Relaxed point defects in V5SiC2 (I4/mcm)

Each is one defect in a periodic cell, named by the atoms that it adds and removes. Nearby atoms may have rearranged, and its site needn't be the most stable one. Unless it was free, the lattice is the bulk crystal's, which may come from another functional.

Zr in place of one V atom (C20Si10V49Zr), relaxed in r2SCAN:
80
Lattice="8.5505 2.8502 -5.2182 -2.8502 8.5505 -5.2182 -2.8502 8.5505 5.2182" pbc="T T T"
V 3.744 10.494 -9.04
V 6.568 7.669 -6.628
V 4.799 9.454 -6.614
V 1.962 10.511 -6.613
V 3.746 12.298 -6.619
V 5.684 5.703 -5.225
C 2.019 6.541 -5.207
C -0.834 7.714 -5.214
C 4.861 7.723 -5.223
V 2.858 8.552 -5.217
C 0.848 9.379 -5.217
C 3.687 10.573 -5.222
V 0.033 11.382 -5.248
V 5.697 11.408 -5.221
C 2.026 12.234 -5.225
C 4.868 13.422 -5.218
V 2.849 14.25 -5.218
C 0.83 15.077 -5.213
C 3.675 16.273 -5.205
C 2.012 17.926 -5.214
V 7.567 4.717 -3.851
V 4.802 3.741 -3.823
V 1.96 4.812 -3.813
V -1.963 6.592 -3.821
V 3.743 6.593 -3.823
V 0.899 7.658 -3.823
V 6.579 7.682 -3.833
V -0.872 9.431 -3.831
V 4.804 9.45 -3.83
V 1.982 10.501 -3.834
V 3.749 12.297 -3.831
V 0.904 13.347 -3.834
V -0.902 15.154 -3.829
V 1.954 16.203 -3.825
Zr -1.981 12.271 -3.749
Si 2.851 2.847 -2.609
Si -0.004 5.704 -2.61
Si 5.707 5.71 -2.613
Si 2.857 8.55 -2.609
Si -2.845 8.556 -2.612
Si 0.08 11.365 -2.566
Si 5.696 11.401 -2.614
Si 2.845 14.248 -2.613
Si -2.885 14.33 -2.565
Si 0 17.097 -2.607
V 0.887 3.739 -1.41
V 3.754 4.81 -1.404
V 1.96 6.601 -1.404
V -0.89 7.66 -1.394
V 4.803 7.653 -1.39
V 0.916 9.433 -1.376
V -1.939 10.498 -1.368
V 3.748 10.501 -1.393
V -3.755 12.313 -1.367
V 1.974 12.296 -1.38
V 4.809 13.36 -1.404
V 0.893 15.145 -1.388
V -1.946 16.219 -1.377
V -0.882 13.369 -1.346
C 0.853 1.949 -0.053
C -0.9 3.707 -0.056
C 2.048 4.899 -0.068
V -0.021 5.733 -0.031
C -2.028 6.549 -0.004
C 0.834 7.721 -0.001
V 2.853 8.545 0.004
C -0.824 9.384 0.011
C 2.026 10.565 0.015
V 0.01 11.398 0.017
V 5.696 11.382 -0.007
C -2.013 12.238 0.009
C 3.667 12.212 -0.028
C 0.838 13.415 0.01
V -2.854 14.257 0.017
V -0.902 7.677 1.384
V 0.895 9.443 1.396
V -1.959 10.51 1.397
V -3.745 12.293 1.397
V -1.974 6.605 3.84
V -0.883 9.423 3.813

Zr in place of one Si atom (C20Si9V50Zr), relaxed in r2SCAN:
80
Lattice="8.5505 2.8502 -5.2182 -2.8502 8.5505 -5.2182 -2.8502 8.5505 5.2182" pbc="T T T"
V 6.593 7.655 -6.598
V 4.777 9.45 -6.571
V 1.97 10.515 -6.619
V 3.743 12.291 -6.59
C 0.869 9.395 -5.258
V 5.701 5.702 -5.22
C 2.008 6.55 -5.207
C -0.866 7.715 -5.221
C 4.866 7.711 -5.209
V 2.855 8.551 -5.214
C 3.683 10.569 -5.194
V 0.017 11.425 -5.244
C 2.021 12.24 -5.222
C 4.854 13.415 -5.2
V 2.842 14.25 -5.219
C 0.825 15.082 -5.227
C 3.678 16.247 -5.223
C 1.998 17.936 -5.241
V 5.69 11.398 -5.119
V -0.795 9.583 -3.982
V 7.623 4.798 -3.862
V -1.993 6.476 -3.9
V 0.885 19.064 -3.852
V 4.811 3.745 -3.835
V 1.963 4.821 -3.823
V 3.742 6.599 -3.824
V 6.59 7.649 -3.814
V 0.858 7.677 -3.831
V 4.797 9.43 -3.8
V 1.96 10.521 -3.825
V -1.958 12.288 -3.827
V 3.731 12.3 -3.813
V 0.9 13.36 -3.83
V -0.886 15.14 -3.813
V 1.937 16.189 -3.836
Si 2.86 2.861 -2.616
Si 0.001 5.687 -2.619
Si 5.7 5.696 -2.607
Si 2.823 8.546 -2.609
Zr -2.509 8.554 -2.608
Si 0.003 11.423 -2.596
Si 5.693 11.402 -2.608
Si -2.845 14.243 -2.6
Si 2.842 14.261 -2.607
Si 0.006 17.105 -2.612
V 0.901 3.75 -1.396
V 3.742 4.821 -1.397
V 1.962 6.583 -1.387
V 4.798 7.656 -1.402
V 0.863 9.432 -1.382
V 3.723 10.503 -1.407
V -3.759 12.308 -1.382
V 1.953 12.3 -1.397
V -0.881 13.379 -1.382
V 4.798 13.369 -1.411
V 0.884 15.146 -1.388
V -1.952 16.213 -1.396
V -1.986 10.628 -1.314
V -0.796 7.52 -1.232
C 0.822 2.032 -0.068
V 5.686 11.402 -0.097
C -0.835 3.687 -0.003
C 2.022 4.864 0.006
V 0.015 5.675 0.031
C 0.864 7.709 0.043
V 2.846 8.55 -0.004
C -0.86 9.391 0.006
C 2.006 10.563 -0.006
V 0.007 11.412 0.009
C 3.679 12.233 -0.025
C -2.01 12.265 0.016
C 0.838 13.425 0.002
V -2.849 14.257 -0.001
C -2.027 6.516 0.073
V -0.881 7.66 1.431
V 0.895 9.44 1.4
V -1.952 10.513 1.407
V -3.736 12.284 1.398
V -1.958 6.59 3.812
V -0.881 9.446 3.79

Zr in place of one C atom (C19Si10V50Zr), relaxed in r2SCAN:
80
Lattice="8.5505 2.8502 -5.2182 -2.8502 8.5505 -5.2182 -2.8502 8.5505 5.2182" pbc="T T T"
V 3.752 10.527 -9.067
V 4.71 13.248 -9.027
Si 5.707 11.375 -7.835
V 6.575 7.699 -6.616
V 4.816 9.476 -6.59
V 1.973 10.524 -6.618
V 3.768 12.302 -6.626
C 2.068 12.197 -5.269
V 5.67 5.701 -5.226
C 2.028 6.538 -5.237
C -0.828 7.686 -5.236
C 4.857 7.726 -5.227
V 2.865 8.558 -5.214
C 0.865 9.354 -5.218
C 3.688 10.586 -5.204
V 0.029 11.282 -5.232
C 4.889 13.426 -5.231
V 2.906 14.264 -5.237
C 0.771 15.021 -5.244
C 3.694 16.274 -5.225
C 2.02 17.92 -5.232
V 2.857 19.902 -5.237
Zr -0.787 13.467 -4.446
V 4.793 3.751 -3.843
V 1.959 4.815 -3.844
V -1.954 6.573 -3.84
V 3.736 6.595 -3.841
V 0.904 7.64 -3.837
V 6.545 7.672 -3.825
V -0.873 9.385 -3.829
V 4.8 9.454 -3.823
V 1.982 10.493 -3.832
V -2.327 11.919 -3.76
V 3.801 12.303 -3.83
V 1.956 16.206 -3.831
V 1.306 13.28 -3.727
V -0.982 15.558 -3.729
Si -0.02 11.422 -2.672
Si -2.831 14.231 -2.667
Si 2.844 2.877 -2.59
Si 0.017 5.7 -2.596
Si 5.686 5.707 -2.618
Si 2.857 8.556 -2.619
Si 2.965 14.311 -2.567
Si 0.062 17.206 -2.566
V 0.833 3.683 -1.407
V 3.817 4.795 -1.426
V 1.94 6.676 -1.432
V 4.794 7.644 -1.399
V -0.901 7.682 -1.417
V 0.9 9.48 -1.414
V -1.943 10.479 -1.4
V 3.751 10.503 -1.41
V -3.763 12.29 -1.4
V 1.976 12.306 -1.402
V 4.832 13.344 -1.378
V -0.881 13.369 -1.408
V 0.907 15.157 -1.415
V -1.943 16.221 -1.39
C 0.788 7.779 -0.06
C 0.858 1.915 -0.043
C -0.923 3.706 -0.039
V -0.119 5.74 -0.017
C -2.052 6.576 0.004
V -2.843 8.575 0.001
V 2.858 8.605 -0.025
C -0.811 9.394 0.002
C 2.02 10.593 -0.016
V 0.007 11.412 -0.024
C -2.006 12.232 -0.02
C 3.661 12.202 -0.044
C 0.832 13.422 -0.023
V -2.837 14.25 -0.026
V -0.907 7.682 1.388
V 0.899 9.508 1.381
V -1.939 10.512 1.389
V -3.705 12.311 1.376
Si -2.839 8.548 2.608
V -1.952 6.577 3.81
V -0.874 9.408 3.8
